Relaxed structures from a DFT study of HCOO adsorbed on Mo(110) precovered with 1.7 PhEt per nm²

They can include metastable forms and reference structures, such as a clean host or a free molecule. Learned potentials proposed many of the starting structures, and made any amorphous part.

A slab (C25H31Mo100O2), relaxed in rev-vdW-DF2 with the first 50 atoms held:
158
Lattice="13.6343 0 0 -4.5448 12.8545 0 0 0 25" pbc="T T F"
Mo 0 0 6
Mo 2.727 0 6
Mo 5.454 0 6
Mo 8.181 0 6
Mo 10.907 0 6
Mo -0.909 2.571 6
Mo 1.818 2.571 6
Mo 4.545 2.571 6
Mo 7.272 2.571 6
Mo 9.998 2.571 6
Mo -1.818 5.142 6
Mo 0.909 5.142 6
Mo 3.636 5.142 6
Mo 6.363 5.142 6
Mo 9.089 5.142 6
Mo -2.727 7.713 6
Mo 0 7.713 6
Mo 2.727 7.713 6
Mo 5.454 7.713 6
Mo 8.181 7.713 6
Mo -3.636 10.284 6
Mo -0.909 10.284 6
Mo 1.818 10.284 6
Mo 4.545 10.284 6
Mo 7.272 10.284 6
Mo 0.909 1.286 8.226
Mo 3.636 1.286 8.226
Mo 6.363 1.286 8.226
Mo 9.089 1.286 8.226
Mo 11.816 1.286 8.226
Mo 0 3.856 8.226
Mo 2.727 3.856 8.226
Mo 5.454 3.856 8.226
Mo 8.181 3.856 8.226
Mo 10.907 3.856 8.226
Mo -0.909 6.427 8.226
Mo 1.818 6.427 8.226
Mo 4.545 6.427 8.226
Mo 7.272 6.427 8.226
Mo 9.999 6.427 8.226
Mo -1.818 8.998 8.226
Mo 0.909 8.998 8.226
Mo 3.636 8.998 8.226
Mo 6.363 8.998 8.226
Mo 9.089 8.998 8.226
Mo -2.727 11.569 8.226
Mo 0 11.569 8.226
Mo 2.727 11.569 8.226
Mo 5.454 11.569 8.226
Mo 8.181 11.569 8.226
Mo 8.176 0.002 10.438
Mo 1.821 2.562 10.421
Mo 4.537 2.551 10.44
Mo 11.794 5.138 10.438
Mo -2.706 7.714 10.431
Mo 0.004 7.732 10.45
Mo 8.221 7.734 10.435
Mo 7.26 10.294 10.447
Mo 9.085 12.835 10.425
Mo 10.889 0.019 10.468
Mo -0.906 2.558 10.456
Mo 7.281 2.569 10.476
Mo 9.988 2.58 10.457
Mo 0.907 5.141 10.462
Mo 3.654 5.131 10.455
Mo 6.359 5.144 10.479
Mo 9.074 5.142 10.468
Mo 2.75 7.694 10.466
Mo 5.474 7.707 10.455
Mo -3.614 10.281 10.477
Mo -0.891 10.293 10.453
Mo 1.828 10.269 10.457
Mo 4.534 10.286 10.466
Mo 0.902 12.846 10.475
Mo -1.84 12.85 10.453
Mo 6.354 1.275 12.64
Mo 11.835 1.282 12.565
Mo 5.439 3.81 12.562
Mo -0.047 3.863 12.562
Mo 8.194 3.908 12.646
Mo 10.908 3.852 12.571
Mo 1.859 6.395 12.559
Mo 7.273 6.498 12.613
Mo 3.685 8.935 12.568
Mo 0.936 8.965 12.593
Mo 6.36 9.007 12.601
Mo 9.043 9.041 12.595
Mo -0.02 11.543 12.553
Mo -2.711 11.568 12.603
Mo 8.181 11.574 12.563
Mo 3.643 1.247 12.739
Mo 0.892 1.272 12.659
Mo 9.064 1.318 12.744
Mo 2.682 3.775 12.666
Mo -0.843 6.398 12.737
Mo 4.519 6.357 12.719
Mo 10.098 6.472 12.651
Mo -1.812 8.998 12.686
Mo 2.739 11.521 12.711
Mo 5.478 11.575 12.655
O 7.518 5.165 14.32
O 5.174 5.113 14.352
C 6.333 5.828 14.526
C 1.055 2.988 14.565
C 10.295 8.186 14.561
C 7.498 1.24 14.75
C -0.883 8.01 14.741
C 2.013 0.723 14.753
C 0.83 1.556 14.823
H 0.175 3.628 14.815
H 9.397 8.799 14.828
C -2.059 8.866 14.84
C 4.34 11.594 14.8
C 2.208 12.838 14.77
C 5.085 12.847 14.79
C 3.349 1.29 14.93
C 8.939 1.263 14.948
C 3.482 2.725 14.943
C 2.355 3.593 14.868
C 11.325 5.968 14.911
C -0.989 6.558 14.916
C 10.145 6.761 14.852
C 2.908 11.594 14.934
H 5.723 0.005 15.123
H 6.975 2.136 15.107
H 0.067 8.452 15.089
H 4.863 10.693 15.137
H -2.653 12.544 15.103
H 11.235 4.929 15.249
H 9.202 6.362 15.232
H 6.112 12.812 15.164
H 12.375 1.613 15.282
H 4.425 3.147 15.292
H 2.418 4.592 15.306
H -0.176 6.03 15.421
H 6.334 6.444 15.437
H 2.411 10.751 15.415
H 13.14 0.032 15.537
H 4.08 0.704 15.491
H 10.578 2.488 15.608
H 9.002 3.287 15.646
H -2.924 10.66 15.598
C -0.342 1.12 15.667
H -1.146 10.627 15.672
C -2.054 10.014 15.822
C 9.514 2.33 15.855
C -0.165 1.459 17.153
C 9.366 1.972 17.34
H -0.052 2.545 17.299
C -2.14 9.539 17.279
H -3.049 8.941 17.444
H -1.274 8.911 17.539
H 0.735 0.971 17.558
H 9.887 1.03 17.573
H 8.306 1.845 17.609
H 12.603 1.125 17.743
H 9.788 2.762 17.98
H -2.163 10.393 17.973

A slab (C25H31Mo100O2), relaxed in rev-vdW-DF2 with the first 50 atoms held:
158
Lattice="13.6343 0 0 -4.5448 12.8545 0 0 0 25" pbc="T T F"
Mo 0 0 6
Mo 2.727 0 6
Mo 5.454 0 6
Mo 8.181 0 6
Mo 10.907 0 6
Mo -0.909 2.571 6
Mo 1.818 2.571 6
Mo 4.545 2.571 6
Mo 7.272 2.571 6
Mo 9.998 2.571 6
Mo -1.818 5.142 6
Mo 0.909 5.142 6
Mo 3.636 5.142 6
Mo 6.363 5.142 6
Mo 9.089 5.142 6
Mo -2.727 7.713 6
Mo 0 7.713 6
Mo 2.727 7.713 6
Mo 5.454 7.713 6
Mo 8.181 7.713 6
Mo -3.636 10.284 6
Mo -0.909 10.284 6
Mo 1.818 10.284 6
Mo 4.545 10.284 6
Mo 7.272 10.284 6
Mo 0.909 1.286 8.226
Mo 3.636 1.286 8.226
Mo 6.363 1.286 8.226
Mo 9.089 1.286 8.226
Mo 11.816 1.286 8.226
Mo 0 3.856 8.226
Mo 2.727 3.856 8.226
Mo 5.454 3.856 8.226
Mo 8.181 3.856 8.226
Mo 10.907 3.856 8.226
Mo -0.909 6.427 8.226
Mo 1.818 6.427 8.226
Mo 4.545 6.427 8.226
Mo 7.272 6.427 8.226
Mo 9.999 6.427 8.226
Mo -1.818 8.998 8.226
Mo 0.909 8.998 8.226
Mo 3.636 8.998 8.226
Mo 6.363 8.998 8.226
Mo 9.089 8.998 8.226
Mo -2.727 11.569 8.226
Mo 0 11.569 8.226
Mo 2.727 11.569 8.226
Mo 5.454 11.569 8.226
Mo 8.181 11.569 8.226
Mo 1.819 2.557 10.438
Mo 3.624 5.122 10.398
Mo -2.715 7.708 10.433
Mo -0.002 7.731 10.45
Mo -0.888 10.29 10.449
Mo 7.263 10.321 10.43
Mo -4.538 12.848 10.441
Mo 3.648 12.846 10.437
Mo 10.903 0.02 10.462
Mo -0.901 2.56 10.471
Mo 4.534 2.578 10.459
Mo 7.292 2.562 10.459
Mo 10.013 2.583 10.451
Mo 0.897 5.146 10.476
Mo 6.352 5.124 10.46
Mo 9.069 5.143 10.461
Mo 11.789 5.149 10.452
Mo 2.741 7.697 10.471
Mo 5.466 7.704 10.476
Mo 8.184 7.707 10.471
Mo -3.611 10.28 10.465
Mo 1.839 10.262 10.454
Mo 4.533 10.271 10.483
Mo 0.914 12.849 10.479
Mo -1.826 12.852 10.466
Mo 9.084 9.048 12.548
Mo 6.356 1.294 12.582
Mo 11.837 1.266 12.588
Mo 5.486 3.811 12.588
Mo -0.042 3.867 12.57
Mo 8.16 3.873 12.583
Mo 10.907 3.855 12.585
Mo 1.792 6.406 12.556
Mo 4.544 6.372 12.599
Mo 0.952 8.97 12.581
Mo 6.434 9.053 12.601
Mo 0.014 11.546 12.572
Mo -2.698 11.569 12.588
Mo 8.228 11.602 12.561
Mo 0.941 1.298 12.703
Mo 9.108 1.277 12.683
Mo 2.75 3.845 12.658
Mo 7.264 6.432 12.704
Mo 10.011 6.442 12.676
Mo -1.81 8.982 12.698
Mo 3.646 8.956 12.677
Mo 2.775 11.549 12.701
Mo 5.509 11.549 12.735
Mo 3.676 1.254 12.756
Mo -0.884 6.419 12.761
O 4.405 7.649 14.317
O 6.757 7.761 14.352
C 5.613 7.011 14.507
C 7.488 0.452 14.58
C 1.162 3.129 14.564
C 10.18 8.182 14.581
H 6.603 1.085 14.831
C 3.604 2.953 14.838
H 0.262 3.747 14.803
C 2.442 3.805 14.836
C -1.009 7.961 14.841
H 9.298 8.81 14.841
C 9.938 0.28 14.896
C 2.182 0.906 14.922
C 8.771 1.104 14.869
C 3.501 1.505 14.948
C 1.001 1.71 14.883
C 11.166 5.932 14.863
C -1.136 6.512 14.937
C 9.997 6.758 14.861
C -2.163 8.835 14.866
C 3.969 11.086 14.881
C 5.291 11.69 14.937
C 2.766 11.876 14.879
H 1.776 5.843 15.104
H 10.881 0.724 15.235
H 4.552 3.399 15.172
H 11.063 4.89 15.194
H -0.062 8.381 15.209
H 3.889 10.054 15.242
H 0.638 11.82 15.195
H 8.789 2.093 15.33
H 9.067 6.403 15.31
H -2.448 12.736 15.29
H 0.084 1.354 15.357
H 5.628 6.397 15.421
H 6.106 11.118 15.388
H 4.303 0.966 15.458
H 3.458 5.555 15.542
H -0.357 5.957 15.462
H -2.994 10.705 15.47
C 2.454 5.109 15.6
H 1.485 10.315 15.585
H -1.228 10.612 15.631
C 1.56 11.414 15.666
C -2.161 10.042 15.776
C 2.034 4.946 17.068
C 1.607 11.834 17.142
H 6.202 0.075 17.241
H 1.016 4.534 17.15
C -2.323 9.664 17.255
H 10.375 9.109 17.42
H 2.715 4.256 17.59
H 2.054 5.913 17.592
H -1.49 9.025 17.588
H 2.495 11.412 17.637
H 0.713 11.484 17.68
H -2.341 10.56 17.893

A slab (C25H31Mo100O2), relaxed in rev-vdW-DF2 with the first 50 atoms held:
158
Lattice="13.6343 0 0 -4.5448 12.8545 0 0 0 25" pbc="T T F"
Mo 0 0 6
Mo 2.727 0 6
Mo 5.454 0 6
Mo 8.181 0 6
Mo 10.907 0 6
Mo -0.909 2.571 6
Mo 1.818 2.571 6
Mo 4.545 2.571 6
Mo 7.272 2.571 6
Mo 9.998 2.571 6
Mo -1.818 5.142 6
Mo 0.909 5.142 6
Mo 3.636 5.142 6
Mo 6.363 5.142 6
Mo 9.089 5.142 6
Mo -2.727 7.713 6
Mo 0 7.713 6
Mo 2.727 7.713 6
Mo 5.454 7.713 6
Mo 8.181 7.713 6
Mo -3.636 10.284 6
Mo -0.909 10.284 6
Mo 1.818 10.284 6
Mo 4.545 10.284 6
Mo 7.272 10.284 6
Mo 0.909 1.286 8.226
Mo 3.636 1.286 8.226
Mo 6.363 1.286 8.226
Mo 9.089 1.286 8.226
Mo 11.816 1.286 8.226
Mo 0 3.856 8.226
Mo 2.727 3.856 8.226
Mo 5.454 3.856 8.226
Mo 8.181 3.856 8.226
Mo 10.907 3.856 8.226
Mo -0.909 6.427 8.226
Mo 1.818 6.427 8.226
Mo 4.545 6.427 8.226
Mo 7.272 6.427 8.226
Mo 9.999 6.427 8.226
Mo -1.818 8.998 8.226
Mo 0.909 8.998 8.226
Mo 3.636 8.998 8.226
Mo 6.363 8.998 8.226
Mo 9.089 8.998 8.226
Mo -2.727 11.569 8.226
Mo 0 11.569 8.226
Mo 2.727 11.569 8.226
Mo 5.454 11.569 8.226
Mo 8.181 11.569 8.226
Mo 8.181 0.037 10.428
Mo 4.545 2.549 10.447
Mo 1.818 2.575 10.434
Mo 7.265 2.583 10.424
Mo 9.086 5.148 10.425
Mo -2.726 7.719 10.432
Mo -0.032 7.708 10.424
Mo 7.26 10.282 10.436
Mo -4.543 12.847 10.444
Mo -0.886 2.563 10.454
Mo 10.015 2.572 10.478
Mo 3.651 5.126 10.451
Mo 11.783 5.134 10.452
Mo 0.883 5.151 10.469
Mo 6.38 5.152 10.452
Mo 2.723 7.718 10.461
Mo 5.432 7.733 10.458
Mo 8.176 7.711 10.475
Mo -3.633 10.284 10.477
Mo -0.889 10.287 10.454
Mo 1.827 10.282 10.493
Mo 4.54 10.304 10.477
Mo 0.91 12.841 10.466
Mo 6.379 12.837 10.457
Mo -1.817 12.852 10.48
Mo 3.64 1.297 12.581
Mo 9.111 1.273 12.561
Mo 0.007 3.835 12.578
Mo 2.711 3.842 12.57
Mo 8.165 3.879 12.641
Mo 10.932 3.861 12.572
Mo 1.824 6.377 12.554
Mo 7.209 6.447 12.58
Mo 4.486 6.452 12.59
Mo 0.878 8.929 12.574
Mo 6.333 8.998 12.59
Mo 9.026 8.999 12.591
Mo -2.667 11.535 12.595
Mo 2.77 11.583 12.625
Mo 5.458 11.581 12.588
Mo 0.9 1.261 12.708
Mo 11.79 1.31 12.747
Mo 6.37 1.382 12.651
Mo 5.416 3.896 12.734
Mo -0.908 6.398 12.736
Mo 10.009 6.434 12.665
Mo -1.823 8.968 12.683
Mo 3.597 8.957 12.736
Mo 0.008 11.573 12.672
Mo 8.188 11.563 12.692
O 1.438 11.338 14.326
O 2.163 9.098 14.358
C 2.452 10.432 14.528
C 7.962 2.162 14.602
C 10.164 8.089 14.629
C -3.881 12.344 14.592
C 6.664 1.55 14.846
C -0.348 1.725 14.834
C 5.513 2.399 14.843
C 8.134 3.597 14.819
C 6.948 4.42 14.755
C 11.261 5.872 14.771
C 10.048 6.652 14.849
C 0.855 0.924 14.877
C 11.957 1.136 14.928
H 8.839 1.527 14.855
C 5.597 3.857 14.902
C -1.042 6.48 14.912
C -1.006 7.941 14.86
C -2.189 8.747 14.873
H 9.257 8.671 14.9
H -2.992 11.726 14.858
C 8.465 11.71 14.881
C 7.302 12.543 14.876
H 11.197 4.82 15.094
H 7.044 5.466 15.088
H 6.589 0.536 15.246
H 4.572 1.965 15.195
H -0.257 2.755 15.199
H -0.078 8.402 15.214
H 6.353 12.103 15.209
H 9.027 3.967 15.329
H 9.167 6.245 15.349
H 11.171 1.704 15.434
H -2.159 9.722 15.364
H 3.028 10.633 15.444
H 8.421 10.729 15.356
H 2.891 0.783 15.507
H 3.573 4.271 15.511
H 0.078 4.732 15.484
H 4.63 5.679 15.51
H 2.193 2.412 15.649
H 0.989 6.235 15.564
C 1.979 1.339 15.798
C 4.597 4.603 15.767
C -0.002 5.794 15.779
C 1.661 1.066 17.275
C 4.855 4.408 17.267
C -0.314 5.901 17.277
H -3.085 12.852 17.445
H 4.788 3.345 17.543
H 5.859 4.764 17.545
H -1.286 5.441 17.512
H 0.771 1.631 17.594
H -0.355 6.953 17.595
H 2.502 1.361 17.92
H 4.119 4.964 17.868
H 0.457 5.393 17.877

A slab (C25H31Mo100O2), relaxed in rev-vdW-DF2 with the first 50 atoms held:
158
Lattice="13.6343 0 0 -4.5448 12.8545 0 0 0 25" pbc="T T F"
Mo 0 0 6
Mo 2.727 0 6
Mo 5.454 0 6
Mo 8.181 0 6
Mo 10.907 0 6
Mo -0.909 2.571 6
Mo 1.818 2.571 6
Mo 4.545 2.571 6
Mo 7.272 2.571 6
Mo 9.998 2.571 6
Mo -1.818 5.142 6
Mo 0.909 5.142 6
Mo 3.636 5.142 6
Mo 6.363 5.142 6
Mo 9.089 5.142 6
Mo -2.727 7.713 6
Mo 0 7.713 6
Mo 2.727 7.713 6
Mo 5.454 7.713 6
Mo 8.181 7.713 6
Mo -3.636 10.284 6
Mo -0.909 10.284 6
Mo 1.818 10.284 6
Mo 4.545 10.284 6
Mo 7.272 10.284 6
Mo 0.909 1.286 8.226
Mo 3.636 1.286 8.226
Mo 6.363 1.286 8.226
Mo 9.089 1.286 8.226
Mo 11.816 1.286 8.226
Mo 0 3.856 8.226
Mo 2.727 3.856 8.226
Mo 5.454 3.856 8.226
Mo 8.181 3.856 8.226
Mo 10.907 3.856 8.226
Mo -0.909 6.427 8.226
Mo 1.818 6.427 8.226
Mo 4.545 6.427 8.226
Mo 7.272 6.427 8.226
Mo 9.999 6.427 8.226
Mo -1.818 8.998 8.226
Mo 0.909 8.998 8.226
Mo 3.636 8.998 8.226
Mo 6.363 8.998 8.226
Mo 9.089 8.998 8.226
Mo -2.727 11.569 8.226
Mo 0 11.569 8.226
Mo 2.727 11.569 8.226
Mo 5.454 11.569 8.226
Mo 8.181 11.569 8.226
Mo 8.171 0.001 10.442
Mo 4.536 2.55 10.44
Mo 1.81 2.563 10.428
Mo 11.808 5.13 10.447
Mo -2.708 7.708 10.427
Mo 0.001 7.732 10.449
Mo 8.218 7.733 10.431
Mo -0.889 10.293 10.438
Mo 7.257 10.298 10.446
Mo 9.085 12.846 10.431
Mo 2.703 0.003 10.454
Mo 10.885 0.021 10.47
Mo -0.903 2.555 10.463
Mo 7.285 2.571 10.472
Mo 9.984 2.584 10.451
Mo 0.907 5.145 10.462
Mo 3.648 5.129 10.461
Mo 6.358 5.145 10.477
Mo 9.081 5.142 10.468
Mo 2.749 7.695 10.473
Mo 5.472 7.707 10.454
Mo -3.623 10.283 10.468
Mo 1.827 10.269 10.46
Mo 4.53 10.287 10.466
Mo 0.91 12.842 10.461
Mo 11.802 1.279 12.54
Mo 1.856 6.433 12.549
Mo -0.042 11.551 12.544
Mo 3.616 1.238 12.633
Mo 6.343 1.29 12.635
Mo 5.454 3.818 12.56
Mo -0.006 3.851 12.63
Mo 8.2 3.909 12.645
Mo 10.891 3.855 12.568
Mo 7.28 6.495 12.608
Mo 3.692 8.938 12.572
Mo 0.93 8.969 12.594
Mo 6.356 9.01 12.605
Mo 9.033 9.046 12.586
Mo -2.731 11.538 12.565
Mo 8.181 11.571 12.571
Mo 0.871 1.257 12.727
Mo 9.068 1.309 12.742
Mo 2.701 3.811 12.669
Mo -0.86 6.402 12.744
Mo 4.533 6.369 12.728
Mo 10.098 6.484 12.651
Mo -1.813 8.999 12.658
Mo 2.713 11.537 12.719
Mo 5.461 11.558 12.652
O 7.543 5.167 14.318
O 5.201 5.086 14.355
C 6.351 5.813 14.529
C 10.29 8.273 14.562
C 0.375 2.721 14.738
C 1.288 3.858 14.746
C -0.896 8.082 14.747
C 6.723 0.1 14.778
C 2.293 1.165 14.791
C 7.554 1.3 14.774
C 3.203 2.301 14.78
C 10.128 6.849 14.849
C -2.06 8.943 14.823
H 9.395 8.895 14.814
C 4.21 11.546 14.792
C 5.04 12.747 14.764
C 8.993 1.209 14.946
C 0.862 1.366 14.938
C 2.699 3.643 14.89
C 11.302 6.046 14.912
C -1.007 6.631 14.919
C 2.784 11.657 14.939
H 5.689 0.197 15.123
H 4.232 2.145 15.118
H 7.099 2.229 15.136
H -0.645 2.897 15.1
H 0.914 4.817 15.098
H 0.059 8.521 15.085
H 4.668 10.617 15.143
H 6.066 12.641 15.132
H 2.684 0.213 15.163
H 9.184 6.462 15.236
H 3.331 4.417 15.324
H 11.205 5.016 15.272
H -2.779 10.903 15.293
H 6.346 6.428 15.441
H 2.229 10.855 15.425
H 10.761 2.26 15.547
H -0.227 6.132 15.496
H 12.616 0.592 15.587
H 9.275 3.218 15.636
H -1.038 10.677 15.553
H -4.273 12.25 15.576
C -2.023 10.188 15.677
C 0.052 0.448 15.825
C 9.693 2.215 15.834
C -2.296 9.901 17.159
C 0.292 0.706 17.318
C 9.565 1.873 17.324
H -3.292 9.452 17.295
H 10.006 0.888 17.542
H 1.349 0.548 17.579
H 0.033 1.743 17.584
H 8.509 1.845 17.631
H -1.552 9.199 17.564
H -2.256 10.825 17.756
H 13.317 0.031 17.938
H 10.08 2.622 17.945

A slab (C24H30Mo100), relaxed in rev-vdW-DF2 with the first 50 atoms held:
154
Lattice="13.6343 0 0 -4.5448 12.8545 0 0 0 25" pbc="T T F"
Mo 0 0 6
Mo 2.727 0 6
Mo 5.454 0 6
Mo 8.181 0 6
Mo 10.907 0 6
Mo -0.909 2.571 6
Mo 1.818 2.571 6
Mo 4.545 2.571 6
Mo 7.272 2.571 6
Mo 9.998 2.571 6
Mo -1.818 5.142 6
Mo 0.909 5.142 6
Mo 3.636 5.142 6
Mo 6.363 5.142 6
Mo 9.089 5.142 6
Mo -2.727 7.713 6
Mo 0 7.713 6
Mo 2.727 7.713 6
Mo 5.454 7.713 6
Mo 8.181 7.713 6
Mo -3.636 10.284 6
Mo -0.909 10.284 6
Mo 1.818 10.284 6
Mo 4.545 10.284 6
Mo 7.272 10.284 6
Mo 0.909 1.286 8.226
Mo 3.636 1.286 8.226
Mo 6.363 1.286 8.226
Mo 9.089 1.286 8.226
Mo 11.816 1.286 8.226
Mo 0 3.856 8.226
Mo 2.727 3.856 8.226
Mo 5.454 3.856 8.226
Mo 8.181 3.856 8.226
Mo 10.907 3.856 8.226
Mo -0.909 6.427 8.226
Mo 1.818 6.427 8.226
Mo 4.545 6.427 8.226
Mo 7.272 6.427 8.226
Mo 9.999 6.427 8.226
Mo -1.818 8.998 8.226
Mo 0.909 8.998 8.226
Mo 3.636 8.998 8.226
Mo 6.363 8.998 8.226
Mo 9.089 8.998 8.226
Mo -2.727 11.569 8.226
Mo 0 11.569 8.226
Mo 2.727 11.569 8.226
Mo 5.454 11.569 8.226
Mo 8.181 11.569 8.226
Mo 1.82 2.56 10.438
Mo 10.018 2.575 10.449
Mo 3.643 5.14 10.432
Mo 9.085 5.128 10.45
Mo -2.72 7.709 10.444
Mo -0.896 10.29 10.448
Mo 1.82 10.268 10.448
Mo -4.54 12.841 10.438
Mo 3.645 12.853 10.435
Mo 2.715 -0.001 10.462
Mo 5.45 0.001 10.478
Mo 10.905 0.014 10.462
Mo -0.898 2.554 10.469
Mo 4.532 2.586 10.453
Mo 7.286 2.564 10.462
Mo 0.905 5.144 10.475
Mo 6.367 5.134 10.459
Mo 11.796 5.144 10.453
Mo -0.003 7.728 10.458
Mo 2.737 7.708 10.465
Mo 5.462 7.708 10.45
Mo 8.194 7.709 10.461
Mo -3.617 10.274 10.472
Mo 4.53 10.284 10.462
Mo 7.256 10.298 10.455
Mo 6.343 1.306 12.581
Mo 11.838 1.261 12.586
Mo 10.916 3.844 12.581
Mo -0.02 3.877 12.575
Mo 5.474 3.852 12.592
Mo 8.18 3.863 12.58
Mo 1.855 6.432 12.576
Mo 4.557 6.42 12.582
Mo 7.262 6.421 12.589
Mo 0.927 8.985 12.579
Mo 3.672 8.982 12.594
Mo 6.384 8.957 12.595
Mo 9.032 9.02 12.605
Mo 0.001 11.546 12.57
Mo -2.712 11.558 12.588
Mo 8.204 11.562 12.574
Mo 0.935 1.286 12.692
Mo 9.104 1.271 12.681
Mo 2.739 3.846 12.688
Mo -0.869 6.406 12.748
Mo 10.01 6.429 12.684
Mo -1.824 8.979 12.697
Mo 5.495 11.543 12.741
Mo 2.756 11.56 12.683
Mo 3.667 1.259 12.757
C 7.469 0.435 14.577
C 1.188 3.171 14.589
C 10.2 8.158 14.583
H 6.583 1.064 14.833
C 3.627 2.935 14.838
H 0.303 3.801 14.839
C -0.987 7.972 14.831
H 9.304 8.775 14.842
C 3.956 11.067 14.85
C 9.92 0.263 14.888
C 2.163 0.918 14.923
C 8.751 1.087 14.866
C 3.495 1.488 14.948
C 1 1.745 14.874
C 2.483 3.812 14.867
C 11.215 5.926 14.877
C -1.096 6.522 14.932
C 10.037 6.735 14.874
C -2.152 8.831 14.864
C 5.276 11.671 14.934
C 2.749 11.855 14.861
H 10.861 0.708 15.233
H 4.587 3.362 15.165
H 11.126 4.883 15.205
H 1.859 5.853 15.193
H -0.043 8.404 15.192
H 3.876 10.024 15.188
H 0.623 11.791 15.185
H 0.076 1.403 15.345
H 8.768 2.072 15.335
H 9.11 6.363 15.314
H -2.49 12.75 15.29
H -0.303 5.978 15.448
H 6.084 11.102 15.399
H 4.285 0.932 15.458
H -3.007 10.689 15.472
C 2.544 5.103 15.65
H 3.557 5.533 15.555
H 1.475 10.287 15.562
H -1.239 10.623 15.619
C 1.549 11.386 15.65
C -2.162 10.039 15.773
C 2.182 4.915 17.13
C 1.599 11.796 17.129
H 6.19 0.036 17.235
H 1.161 4.517 17.242
C -2.304 9.66 17.253
H 10.404 9.091 17.428
H 2.872 4.206 17.611
H -1.459 9.034 17.58
H 2.49 11.373 17.618
H 2.237 5.871 17.673
H 0.708 11.437 17.668
H -2.331 10.558 17.89
